Relaxed crystal structures

WAsO4 (Pmm2), relaxed in r2SCAN+rVV10:
{"group": "Pmm2", "cell": {"a": 3.708, "b": 6.367, "c": 3.988}, "sites": [["W", "1a", 0, 0, 0], ["As", "1b", 0, 0.5, 0.3588], ["O", "1a", 0, 0, 0.5615], ["O", "1c", 0.5, 0, 0.0808], ["O", "2g", 0, 0.2973, 0.058]]}

WAsO4 (Pmc21), relaxed in r2SCAN+rVV10:
{"group": "Pmc2_1", "cell": {"a": 6.349, "b": 7.594, "c": 7.564}, "sites": [["W", "2a", 0, 0.0255, -0.0045], ["W", "2a", 0, 0.528, 0.02], ["O", "2a", 0, 0.2532, 0.0536], ["O", "2a", 0, 0.7568, 0.9646], ["O", "2a", 0, 0.9549, 0.2598], ["O", "2a", 0, 0.5483, 0.2567], ["O", "4c", 0.297, 0.0034, 0.0195], ["O", "4c", 0.2938, 0.495, -0.0003], ["As", "2b", 0.5, 0.1242, 0.1274], ["As", "2b", 0.5, 0.3718, 0.896]]}

WAsO4 (Pna21), relaxed in r2SCAN+rVV10:
{"group": "Pna2_1", "cell": {"a": 5.382, "b": 4.93, "c": 11.665}, "sites": [["W", "4a", 0.3698, 0.0042, 0.252], ["As", "4a", 0.4488, 0.408, 0.002], ["O", "4a", 0.3326, 0.1579, 0.097], ["O", "4a", 0.1403, 0.7201, 0.2148], ["O", "4a", 0.0874, 0.2136, 0.302], ["O", "4a", 0.3524, 0.8341, 0.4177]]}

WAsO4 (P1), relaxed in r2SCAN+rVV10:
{"group": "P1", "cell": {"a": 5.186, "b": 5.198, "c": 40.162, "alpha": 87.75, "beta": 90.91, "gamma": 89.82}, "sites": [["W", "1a", 0, 0.03, 0.004], ["W", "1a", 0.5141, 0.5267, 0.9962], ["W", "1a", 0.0179, 0.0142, 0.0994], ["W", "1a", 0.5058, 0.5171, 0.0887], ["W", "1a", 0.0058, -0.0165, 0.195], ["W", "1a", 0.5033, 0.4948, 0.1824], ["W", "1a", 0.0557, -0.0126, 0.2896], ["W", "1a", 0.5537, 0.4986, 0.2771], ["W", "1a", 0.023, -0.0167, 0.3835], ["W", "1a", 0.52, 0.4949, 0.372], ["W", "1a", 0.062, 0.0333, 0.4753], ["W", "1a", 0.5469, 0.5386, 0.4673], ["O", "1a", 0.199, 0.3045, 0.9939], ["O", "1a", 0.693, 0.195, 0.0075], ["O", "1a", 0.8086, 0.6888, 0.0063], ["O", "1a", 0.3087, 0.8018, 0.9941], ["O", "1a", 0.3153, 0.1941, 0.1018], ["O", "1a", 0.8063, 0.2894, 0.0876], ["O", "1a", 0.7141, 0.792, 0.0868], ["O", "1a", 0.2117, 0.6905, 0.1005], ["O", "1a", 0.2255, 0.2861, 0.1811], ["O", "1a", 0.728, 0.1974, 0.1959], ["O", "1a", 0.8196, 0.689, 0.1961], ["O", "1a", 0.3184, 0.794, 0.1816], ["O", "1a", 0.3332, 0.1958, 0.2909], ["O", "1a", 0.8313, 0.2853, 0.276], ["O", "1a", 0.7388, 0.7938, 0.2759], ["O", "1a", 0.2396, 0.6882, 0.2904], ["O", "1a", 0.2416, 0.2892, 0.3699], ["O", "1a", 0.7452, 0.1937, 0.3848], ["O", "1a", 0.8432, 0.6872, 0.3851], ["O", "1a", 0.3399, 0.797, 0.3707], ["O", "1a", 0.3613, 0.1976, 0.4782], ["O", "1a", 0.8602, 0.306, 0.4649], ["O", "1a", 0.7529, 0.8136, 0.4634], ["O", "1a", 0.247, 0.7001, 0.4774], ["O", "1a", 0.9315, -0.0177, 0.9558], ["O", "1a", 0.5628, 0.4911, 0.9512], ["O", "1a", 0.0779, -0.0058, 0.0476], ["O", "1a", 0.4305, 0.4937, 0.0457], ["O", "1a", 0.9435, -0.0099, 0.1422], ["O", "1a", 0.5935, 0.4954, 0.1402], ["O", "1a", 0.1054, -0.0096, 0.2371], ["O", "1a", 0.4532, 0.4918, 0.2349], ["O", "1a", 0.9623, -0.0117, 0.3317], ["O", "1a", 0.6139, 0.494, 0.3297], ["O", "1a", 0.128, -0.0027, 0.4257], ["O", "1a", 0.4793, 0.4934, 0.4239], ["O", "1a", 0.9878, -0.0016, 0.5201], ["O", "1a", 0.6343, 0.4965, 0.5154], ["As", "1a", 0.1325, 0.9437, 0.561], ["As", "1a", 0.5414, 0.4482, 0.5559], ["O", "1a", 0.4209, 0.1195, 0.5541], ["O", "1a", 0.2377, 0.6235, 0.5547], ["As", "1a", 0.4235, 0.535, 0.9098], ["As", "1a", 0.0109, 0.0323, 0.9148], ["O", "1a", 0.1339, 0.3603, 0.9166], ["O", "1a", 0.3168, 0.8576, 0.9137], ["As", "1a", 0.8965, 0.5288, 0.6301], ["As", "1a", 0.5004, 0.0213, 0.6496], ["O", "1a", 0.7739, 0.236, 0.6491], ["O", "1a", 0.623, 0.7457, 0.6297], ["O", "1a", 0.0653, 0.631, 0.666], ["O", "1a", 0.5679, -0.0991, 0.6914], ["As", "1a", 0.0013, 0.5086, 0.7075], ["As", "1a", 0.4024, -0.0007, 0.7273], ["O", "1a", 0.136, 0.7778, 0.728], ["O", "1a", 0.2731, 0.2888, 0.7078], ["As", "1a", 0.9853, 0.179, 0.7947], ["As", "1a", 0.6418, 0.4981, 0.789], ["As", "1a", 0.9494, 0.5137, 0.8348], ["As", "1a", 0.6334, 0.1697, 0.8336]]}

WAsO4 (P-1), relaxed in r2SCAN+rVV10:
{"group": "P-1", "cell": {"a": 5.33, "b": 3.935, "c": 51.29, "alpha": 89.81, "beta": 88.4, "gamma": 90.06}, "sites": [["As", "2i", 0.0908, -0.0027, 0.022], ["As", "2i", 0.3968, 0.5007, 0.022], ["O", "2i", 0.2229, 0.2516, 0.0794], ["O", "2i", 0.7198, 0.231, 0.0802], ["As", "2i", 0.4718, 0.4713, 0.095], ["As", "2i", 0.9716, 0.0225, 0.0958], ["O", "2i", 0.4466, 0.2612, 0.1261], ["O", "2i", 0.9607, 0.2624, 0.1249], ["W", "2i", 0.193, 0.3216, 0.1526], ["O", "2i", 0.1888, 0.767, 0.1521], ["O", "2i", 0.4166, 0.2518, 0.179], ["O", "2i", 0.9116, 0.2521, 0.176], ["W", "2i", 0.6835, 0.1821, 0.2037], ["O", "2i", 0.6733, 0.7389, 0.2036], ["O", "2i", 0.4287, 0.2517, 0.2306], ["O", "2i", 0.9309, 0.2445, 0.2277], ["W", "2i", 0.1701, 0.3148, 0.2552], ["O", "2i", 0.1593, 0.7581, 0.255], ["O", "2i", 0.3804, 0.249, 0.2827], ["O", "2i", 0.881, 0.2443, 0.2785], ["W", "2i", 0.6572, 0.1778, 0.3063], ["O", "2i", 0.6459, 0.7344, 0.3062], ["O", "2i", 0.4028, 0.2474, 0.3334], ["O", "2i", 0.903, 0.2402, 0.3306], ["W", "2i", 0.1438, 0.3105, 0.3578], ["O", "2i", 0.1334, 0.7537, 0.3576], ["O", "2i", 0.3577, 0.2419, 0.3851], ["O", "2i", 0.8636, 0.2408, 0.3821], ["W", "2i", 0.6268, 0.1706, 0.4089], ["O", "2i", 0.6214, 0.725, 0.409], ["O", "2i", 0.3802, 0.2256, 0.4363], ["O", "2i", 0.8662, 0.2297, 0.4351], ["As", "2i", 0.3611, 0.4709, 0.4654], ["As", "2i", 0.8585, 0.0159, 0.4665], ["O", "2i", 0.1136, 0.2301, 0.481], ["O", "2i", 0.6157, 0.2687, 0.4816]]}

WAsO4 (C2/m), relaxed in r2SCAN+rVV10:
{"group": "C2/m", "cell": {"a": 9.392, "b": 5.865, "c": 6.011, "beta": 91.1}, "sites": [["W", "4g", 0, 0.2158, 0], ["As", "4i", 0.2539, 0, 0.3388], ["O", "8j", 0.1561, 0.2242, 0.2076], ["O", "4i", 0.9047, 0, 0.192], ["O", "4i", 0.4055, 0, 0.1488]]}

WAsO4 (C2/m), relaxed in r2SCAN+rVV10:
{"group": "C2/m", "cell": {"a": 16.136, "b": 5.369, "c": 4.013, "beta": 101.84}, "sites": [["W", "4i", 0.1668, 0, 0.0085], ["As", "4i", 0.4205, 0, 0.4338], ["O", "4e", 0.25, 0.25, 0], ["O", "4i", 0.1662, 0, 0.4431], ["O", "8j", 0.0839, 0.2494, 0.8648]]}

W2As2O9 (Pmn21), relaxed in r2SCAN+rVV10:
{"group": "Pmn2_1", "cell": {"a": 19.157, "b": 3.969, "c": 5.191}, "sites": [["W", "4b", 0.1815, 0.9282, 0.52], ["O", "4b", 0.1819, 0.4867, 0.5209], ["O", "4b", 0.2367, 0.0007, 0.223], ["O", "4b", 0.1005, 0.0003, 0.3171], ["O", "4b", 0.1275, -0.0184, 0.82], ["As", "4b", 0.082, 0.2476, 0.0378], ["O", "2a", 0, 0.0474, 0.974]]}

WAsO4 (P3), relaxed in r2SCAN+rVV10:
{"group": "P3", "cell": {"a": 5.231, "c": 45.381}, "sites": [["As", "1a", 0, 0, 0.005], ["O", "3d", 0.0823, 0.3299, 0.0231], ["W", "1b", "1/3", "2/3", 0.047], ["O", "3d", 0.5678, -0.0013, 0.0707], ["W", "1c", "2/3", "1/3", 0.0954], ["O", "3d", 0.7632, 0.6671, 0.1187], ["W", "1a", 0, 0, 0.1435], ["O", "3d", 0.2379, 0.3338, 0.1668], ["W", "1b", "1/3", "2/3", 0.1916], ["O", "3d", 0.429, 0.0005, 0.2149], ["W", "1c", "2/3", "1/3", 0.2397], ["O", "3d", 0.905, 0.6672, 0.2629], ["W", "1a", 0, 0, 0.2877], ["O", "3d", 0.0955, 0.3338, 0.311], ["W", "1b", "1/3", "2/3", 0.3358], ["O", "3d", 0.5717, 0.0005, 0.359], ["W", "1c", "2/3", "1/3", 0.3838], ["O", "3d", 0.7622, 0.6672, 0.4071], ["W", "1a", 0, 0, 0.4319], ["O", "3d", 0.238, 0.3338, 0.4551], ["W", "1b", "1/3", "2/3", 0.4799], ["O", "3d", 0.4298, 0.0005, 0.5032], ["W", "1c", "2/3", "1/3", 0.528], ["O", "3d", 0.9017, 0.6686, 0.5513], ["W", "1a", 0, 0, 0.5762], ["O", "3d", 0.0916, 0.3388, 0.5988], ["As", "1b", "1/3", "2/3", 0.6182], ["O", "3d", 0.8579, 0.6656, 0.6641], ["As", "1a", 0, 0, 0.6846], ["As", "1c", "2/3", "1/3", 0.6849], ["O", "3d", 0.1395, 0.3345, 0.7497], ["As", "1a", 0, 0, 0.7702], ["As", "1b", "1/3", "2/3", 0.7705], ["As", "1c", "2/3", "1/3", 0.8139], ["As", "3d", 0.9376, 0.3342, 0.8573], ["As", "1b", "1/3", "2/3", 0.9361], ["As", "1c", "2/3", "1/3", 0.936], ["O", "3d", 0.5323, -0.0001, 0.9562]]}

WAsO4 (P1), relaxed in r2SCAN+rVV10:
{"group": "P1", "cell": {"a": 5.293, "b": 5.04, "c": 40.35, "alpha": 90.7, "beta": 91.98, "gamma": 89.95}, "sites": [["W", "1a", 0, 0.03, 0.004], ["W", "1a", 0.5019, 0.545, 0.9958], ["W", "1a", 0.0326, 0.0613, 0.0986], ["W", "1a", 0.5216, 0.5591, 0.0864], ["W", "1a", 0.0225, 0.0337, 0.1925], ["W", "1a", 0.5125, 0.5328, 0.1793], ["W", "1a", 0.0158, 0.0753, 0.286], ["W", "1a", 0.5057, 0.5744, 0.2728], ["W", "1a", 0.0069, 0.0479, 0.3788], ["W", "1a", 0.4967, 0.5452, 0.3666], ["W", "1a", -0.0013, 0.1034, 0.4701], ["W", "1a", 0.4837, 0.6068, 0.46], ["O", "1a", 0.2316, 0.3378, 0.9924], ["O", "1a", 0.7303, 0.2329, -0.0087], ["O", "1a", 0.8294, 0.7229, 0.0089], ["O", "1a", 0.3384, 0.8405, 0.0088], ["O", "1a", 0.3271, 0.2476, 0.1015], ["O", "1a", 0.8187, 0.3414, 0.1014], ["O", "1a", 0.7331, 0.8383, 0.0838], ["O", "1a", 0.2273, 0.7452, 0.0837], ["O", "1a", 0.2197, 0.3428, 0.1771], ["O", "1a", 0.7273, 0.2531, 0.177], ["O", "1a", 0.8085, 0.7544, 0.1947], ["O", "1a", 0.3165, 0.8443, 0.1948], ["O", "1a", 0.3086, 0.2652, 0.2882], ["O", "1a", 0.8011, 0.3549, 0.2883], ["O", "1a", 0.7198, 0.8537, 0.2706], ["O", "1a", 0.2118, 0.7637, 0.2704], ["O", "1a", 0.2011, 0.3602, 0.3638], ["O", "1a", 0.7091, 0.2653, 0.3635], ["O", "1a", 0.7953, 0.7687, 0.3813], ["O", "1a", 0.3009, 0.8629, 0.3816], ["O", "1a", 0.2946, 0.2751, 0.4724], ["O", "1a", 0.7931, 0.3832, 0.4741], ["O", "1a", 0.6964, 0.8854, 0.4569], ["O", "1a", 0.1842, 0.7805, 0.4549], ["O", "1a", 0.0573, -0.0601, 0.9569], ["O", "1a", 0.5276, 0.6249, 0.9516], ["O", "1a", 0.0272, 0.1278, 0.0468], ["O", "1a", 0.5284, 0.4386, 0.0449], ["O", "1a", 0.024, -0.0481, 0.1401], ["O", "1a", 0.5194, 0.6424, 0.138], ["O", "1a", 0.0153, 0.1496, 0.2338], ["O", "1a", 0.513, 0.4584, 0.2315], ["O", "1a", 0.0094, -0.0347, 0.3273], ["O", "1a", 0.5038, 0.6563, 0.3252], ["O", "1a", -0.0053, 0.1717, 0.4201], ["O", "1a", 0.5002, 0.4803, 0.4183], ["O", "1a", 0.0034, -0.0151, 0.5132], ["O", "1a", 0.468, 0.6632, 0.5084], ["As", "1a", 0.1078, 0.0576, 0.5558], ["As", "1a", 0.5119, 0.5709, 0.549], ["O", "1a", 0.3911, 0.2332, 0.5481], ["O", "1a", 0.238, 0.7432, 0.5652], ["As", "1a", 0.4202, 0.547, 0.9093], ["As", "1a", 0.0168, 0.035, 0.9163], ["O", "1a", 0.1406, 0.3716, 0.9185], ["O", "1a", 0.2897, 0.8627, 0.8999], ["As", "1a", 0.8478, 0.414, 0.6263], ["As", "1a", 0.4588, -0.0865, 0.6439], ["O", "1a", 0.7404, 0.0784, 0.631], ["O", "1a", 0.5585, 0.5789, 0.6364], ["O", "1a", 0.0341, 0.4617, 0.6633], ["O", "1a", 0.5449, -0.0707, 0.6873], ["As", "1a", -0.0325, 0.4158, 0.7061], ["As", "1a", 0.3642, -0.0815, 0.7236], ["O", "1a", 0.2485, 0.5831, 0.7217], ["O", "1a", 0.0812, 0.0812, 0.7093], ["As", "1a", 0.9692, 0.0876, 0.7945], ["As", "1a", 0.6479, 0.4301, 0.7894], ["As", "1a", 0.9588, 0.4453, 0.835], ["As", "1a", 0.6312, 0.1067, 0.8334]]}

WAsO4 (P1), relaxed in r2SCAN+rVV10:
{"group": "P1", "cell": {"a": 5.384, "b": 5.137, "c": 39.69, "alpha": 91.73, "beta": 91.01, "gamma": 89.51}, "sites": [["W", "1a", 0, 0.03, 0.004], ["W", "1a", 0.4996, 0.5443, 1.0033], ["W", "1a", 0.0436, 0.1168, 0.0971], ["W", "1a", 0.53, 0.6171, 0.0931], ["W", "1a", 0.0174, 0.0201, 0.1882], ["W", "1a", 0.504, 0.52, 0.1841], ["W", "1a", 0.0034, 0.1527, 0.2792], ["W", "1a", 0.489, 0.6524, 0.2754], ["O", "1a", 0.2442, 0.3359, 0.9963], ["O", "1a", 0.7435, 0.2389, 0.9943], ["O", "1a", 0.8343, 0.7396, 0.0112], ["O", "1a", 0.3332, 0.8394, 0.0127], ["O", "1a", 0.3291, 0.2836, 0.1035], ["O", "1a", 0.8302, 0.3786, 0.1042], ["O", "1a", 0.7373, 0.8756, 0.0867], ["O", "1a", 0.24, 0.7805, 0.0858], ["O", "1a", 0.2176, 0.3548, 0.1778], ["O", "1a", 0.7156, 0.2578, 0.1768], ["O", "1a", 0.811, 0.7608, 0.1945], ["O", "1a", 0.3079, 0.8588, 0.1953], ["O", "1a", 0.289, 0.3198, 0.2848], ["O", "1a", 0.7909, 0.4151, 0.2866], ["O", "1a", 0.7001, 0.911, 0.27], ["O", "1a", 0.2009, 0.8179, 0.2676], ["O", "1a", 0.0769, 0.9456, 0.9581], ["O", "1a", 0.5474, 0.6204, 0.9574], ["O", "1a", 0.033, 0.1441, 0.0492], ["O", "1a", 0.5478, 0.4608, 0.0496], ["O", "1a", 0.0259, 0.9765, 0.1402], ["O", "1a", 0.5208, 0.6619, 0.141], ["O", "1a", -0.0056, 0.1802, 0.2312], ["O", "1a", 0.5108, 0.4967, 0.2321], ["O", "1a", 0.0002, 1.0187, 0.3231], ["O", "1a", 0.468, 0.6957, 0.323], ["As", "1a", 0.0677, 0.0971, 0.3661], ["As", "1a", 0.4702, 0.6038, 0.3651], ["O", "1a", 0.3502, 0.2783, 0.3615], ["O", "1a", 0.1973, 0.789, 0.3773], ["As", "1a", 0.4818, 0.5379, 0.9147], ["As", "1a", 0.0805, 0.0311, 0.9157], ["O", "1a", 0.2013, 0.3557, 0.9197], ["O", "1a", 0.3521, 0.8461, 0.9033], ["As", "1a", 0.8389, 0.6374, 0.4446], ["As", "1a", 0.4369, 0.1315, 0.4456], ["O", "1a", 0.5548, 0.4577, 0.4488], ["O", "1a", 0.7096, 0.9473, 0.4335], ["O", "1a", 0.4338, 1.0483, 0.4881], ["O", "1a", -0.0999, 0.7186, 0.4874], ["W", "1a", 0.3551, 0.1303, 0.5339], ["W", "1a", -0.1453, 0.6448, 0.5335], ["O", "1a", 0.5987, 0.4365, 0.5267], ["O", "1a", 0.098, 0.3384, 0.5244], ["O", "1a", 0.1899, 0.839, 0.5409], ["O", "1a", 0.6885, 0.9401, 0.5429], ["O", "1a", 0.3857, 0.242, 0.5792], ["O", "1a", -0.0952, 0.5627, 0.5798], ["W", "1a", 0.4001, 0.2123, 0.627], ["W", "1a", -0.1132, 0.7128, 0.6236], ["O", "1a", 0.684, 0.3819, 0.6328], ["O", "1a", 0.1857, 0.4744, 0.6344], ["O", "1a", 0.0972, 0.971, 0.6179], ["O", "1a", 0.5984, 0.8799, 0.6158], ["O", "1a", 0.3922, 1.0785, 0.6711], ["O", "1a", 0.869, 0.7597, 0.6712], ["As", "1a", 0.4667, 0.1585, 0.7137], ["As", "1a", -0.134, 0.6619, 0.7131], ["O", "1a", 0.7434, 0.3401, 0.7067], ["O", "1a", 0.595, 0.8508, 0.7253], ["As", "1a", 0.9474, 0.1829, 0.79], ["As", "1a", 0.6123, 0.4978, 0.7989], ["As", "1a", 0.9689, 0.4936, 0.8371], ["As", "1a", 0.6705, 0.1405, 0.837]]}

WAsO4 (P-1), relaxed in r2SCAN+rVV10:
{"group": "P-1", "cell": {"a": 5.332, "b": 3.956, "c": 33.235, "alpha": 87.48, "beta": 89.28, "gamma": 90.05}, "sites": [["As", "2i", 0.1508, 0.2497, 0.003], ["As", "2i", 0.1421, 0.2137, 0.0786], ["O", "2i", 0.3967, 0.916, 0.0799], ["O", "2i", 0.8976, 0.9043, 0.0851], ["W", "2i", 0.6288, 0.8266, 0.1225], ["O", "2i", 0.6308, 0.3842, 0.1216], ["O", "2i", 0.36, 0.8851, 0.1591], ["O", "2i", 0.8579, 0.8851, 0.1646], ["W", "2i", 0.1219, 0.9399, 0.2017], ["O", "2i", 0.1227, 0.3805, 0.2012], ["O", "2i", 0.3855, 0.8582, 0.2385], ["O", "2i", 0.8865, 0.8547, 0.2437], ["W", "2i", 0.6167, 0.7716, 0.2807], ["O", "2i", 0.6154, 0.3316, 0.2803], ["O", "2i", 0.3509, 0.8265, 0.3185], ["O", "2i", 0.8451, 0.8277, 0.3225], ["W", "2i", 0.1093, 0.8845, 0.3594], ["O", "2i", 0.1085, 0.3271, 0.3596], ["O", "2i", 0.3553, 0.8068, 0.3999], ["O", "2i", 0.8702, 0.8108, 0.4018], ["As", "2i", 0.3534, 1.0015, 0.448], ["As", "2i", 0.8552, 0.549, 0.4469], ["O", "2i", 0.1123, 0.7413, 0.4717], ["O", "2i", 0.6106, 0.7807, 0.4706]]}

WAsO4 (C2/m), relaxed in r2SCAN:
{"group": "C2/m", "cell": {"a": 16.61, "b": 5.367, "c": 4.052, "beta": 103.18}, "sites": [["W", "4i", 0.1688, 0, 0.0021], ["As", "4i", 0.422, 0, 0.446], ["O", "4e", 0.25, 0.25, 0], ["O", "4i", 0.1683, 0, 0.4318], ["O", "8j", 0.0874, 0.2486, 0.8511]]}

WAsO4 (P21), relaxed in r2SCAN+rVV10:
{"group": "P2_1", "cell": {"a": 5.249, "b": 3.986, "c": 32.793, "beta": 89.98}, "sites": [["W", "2a", 0.1648, 0, 0.1242], ["W", "2a", 0.1625, 0.0027, 0.2828], ["W", "2a", 0.3359, 0.6487, 0.6377], ["W", "2a", 0.3365, 0.649, 0.7961], ["As", "2a", 0.1798, 0.8298, 0.4205], ["As", "2a", 0.2952, 0.9615, 0.5149], ["As", "2a", 0.3162, 0.8686, 0.9229], ["As", "2a", 0.3458, 0.8412, 0.9991], ["O", "2a", 0.0444, 0.5922, 0.6049], ["O", "2a", 0.0401, 0.5756, 0.7637], ["O", "2a", 0.0524, 0.582, 0.9215], ["O", "2a", 0.1194, 1.0274, 0.4683], ["O", "2a", 0.1278, 0.5741, 0.6845], ["O", "2a", 0.1691, 0.5609, 0.1238], ["O", "2a", 0.1228, 0.5747, 0.8424], ["O", "2a", 0.1654, 0.5663, 0.2829], ["O", "2a", 0.3351, 0.0879, 0.6378], ["O", "2a", 0.3343, 0.0854, 0.7964], ["O", "2a", 0.3767, 0.0778, 0.1702], ["O", "2a", 0.3731, 0.0751, 0.3293], ["O", "2a", 0.3803, 0.5353, 0.5029], ["O", "2a", 0.4484, 0.0608, 0.0896], ["O", "2a", 0.4593, 0.0764, 0.2502], ["O", "2a", 0.4554, 0.0802, 0.4088]]}
